Relaxed crystal structures

BaTaNbO6 (P3), relaxed in r2SCANh:
{"group": "P3", "cell": {"a": 5.342, "c": 5.676}, "sites": [["Ba", "1a", 0, 0, 0], ["Ta", "1b", "1/3", "2/3", 0.5219], ["Nb", "1c", "2/3", "1/3", 0.4807], ["O", "3d", 0.394, -0.0027, 0.3053], ["O", "3d", 0.6058, 1.0024, 0.6986]]}

Ba2TiTa2WO12 (P3), relaxed in r2SCANh:
{"group": "P3", "cell": {"a": 5.277, "c": 11.358}, "sites": [["Ba", "1a", 0, 0, 0], ["Ba", "1a", 0, 0, 0.5067], ["Ta", "1b", "1/3", "2/3", 0.2532], ["Ta", "1c", "2/3", "1/3", 0.2495], ["W", "1b", "1/3", "2/3", 0.7636], ["Ti", "1c", "2/3", "1/3", 0.7331], ["O", "3d", 0.3918, -0.0008, 0.1522], ["O", "3d", 0.611, 0.0008, 0.3492], ["O", "3d", 0.4023, 0.992, 0.6538], ["O", "3d", 0.5998, 0.9937, 0.8466]]}

BaTa2O6 (C2/m), relaxed in r2SCANh:
{"group": "C2/m", "cell": {"a": 9.916, "b": 3.894, "c": 7.86, "beta": 112.34}, "sites": [["Ba", "2a", 0, 0, 0], ["Ta", "4i", 0.8273, 0, 0.3906], ["O", "4i", 0.9937, 0, 0.3367], ["O", "4i", 0.6905, 0, 0.1581], ["O", "4i", 0.3027, 0, 0.4397]]}

BaTaNbO6 (R3), relaxed in r2SCANh:
{"group": "R3", "cell": {"a": 5.373, "c": 18.117}, "sites": [["Ba", "3a", 0, 0, 0.1537], ["Nb", "3a", "1/3", "2/3", 0.0158], ["Ta", "3a", "2/3", "1/3", 0.995], ["O", "9b", 0.4102, 0.9918, 0.9426], ["O", "9b", 0.5915, 0.0068, 0.0692]]}

BaTaNbO6 (P63), relaxed in r2SCANh:
{"group": "P6_3", "cell": {"a": 5.338, "c": 11.347}, "sites": [["Ba", "2a", 0, 0, 0], ["Ta", "2b", "1/3", "2/3", 0.2602], ["Nb", "2b", "2/3", "1/3", 0.241], ["O", "6c", 0.3934, 0.9976, 0.1526], ["O", "6c", 0.6063, 0.002, 0.3492]]}

Ba2HfTa2O6(BO3)2 (R-3), relaxed in r2SCANh:
{"group": "R-3", "cell": {"a": 5.272, "c": 33.083}, "sites": [["Ba", "6c", 0, 0, 0.0877], ["Ta", "6c", 0, 0, 0.3354], ["Hf", "3b", 0, 0, 0.5], ["B", "6c", 0, 0, 0.2028], ["O", "18f", 0.3869, 0.0025, 0.0336], ["O", "18f", 0.9666, 0.4775, 0.13]]}

Ba2TiTa2O6(BO3)2 (R-3), relaxed in r2SCANh:
{"group": "R-3", "cell": {"a": 5.194, "c": 32.655}, "sites": [["Ba", "6c", 0, 0, 0.0899], ["Ta", "6c", 0, 0, 0.3356], ["Ti", "3b", 0, 0, 0.5], ["B", "6c", 0, 0, 0.1997], ["O", "18f", 0.3832, 0.0034, 0.0342], ["O", "18f", 0.9728, 0.4841, 0.1326]]}

BaTaNbO6 (P-3), relaxed in r2SCANh:
{"group": "P-3", "cell": {"a": 5.344, "c": 11.356}, "sites": [["Ba", "2c", 0, 0, 0.2501], ["Ta", "2d", "1/3", "2/3", 0.0024], ["Nb", "2d", "1/3", "2/3", 0.5156], ["O", "6g", 0.3947, 0.9992, 0.9019], ["O", "6g", 0.3933, 0.9969, 0.4016]]}

BaTaNbO6 (P-1), relaxed in r2SCANh:
{"group": "P-1", "cell": {"a": 5.343, "b": 10.685, "c": 5.668, "alpha": 89.95, "beta": 90.01, "gamma": 119.97}, "sites": [["Ba", "2i", 0.0022, 0.2506, 0.0026], ["Nb", "2i", 0.3327, 0.0831, 0.5263], ["Ta", "2i", 0.3338, 0.5836, 0.5175], ["O", "2i", 0.393, 0.7484, 0.3007], ["O", "2i", 0.3955, 0.249, 0.3052], ["O", "2i", 0.0029, 0.949, 0.3026], ["O", "2i", 0.0024, 0.448, 0.3034], ["O", "2i", 0.6013, 0.052, 0.3023], ["O", "2i", 0.6046, 0.5537, 0.3035]]}

BaTaNbO6 (P2/m), relaxed in r2SCANh:
{"group": "P2/m", "cell": {"a": 6.1, "b": 3.898, "c": 10.428, "beta": 90.21}, "sites": [["Ba", "1a", 0, 0, 0], ["Ba", "1g", 0.5, 0, 0.5], ["Ta", "2n", 0.049, 0.5, 0.3498], ["Nb", "2n", 0.4528, 0.5, 0.8489], ["O", "2m", 0.0889, 0, 0.3479], ["O", "2m", 0.4114, 0, 0.847], ["O", "2n", 0.1159, 0.5, 0.8037], ["O", "2n", 0.1958, 0.5, 0.537], ["O", "2n", 0.3052, 0.5, 0.038], ["O", "2n", 0.3819, 0.5, 0.3033]]}
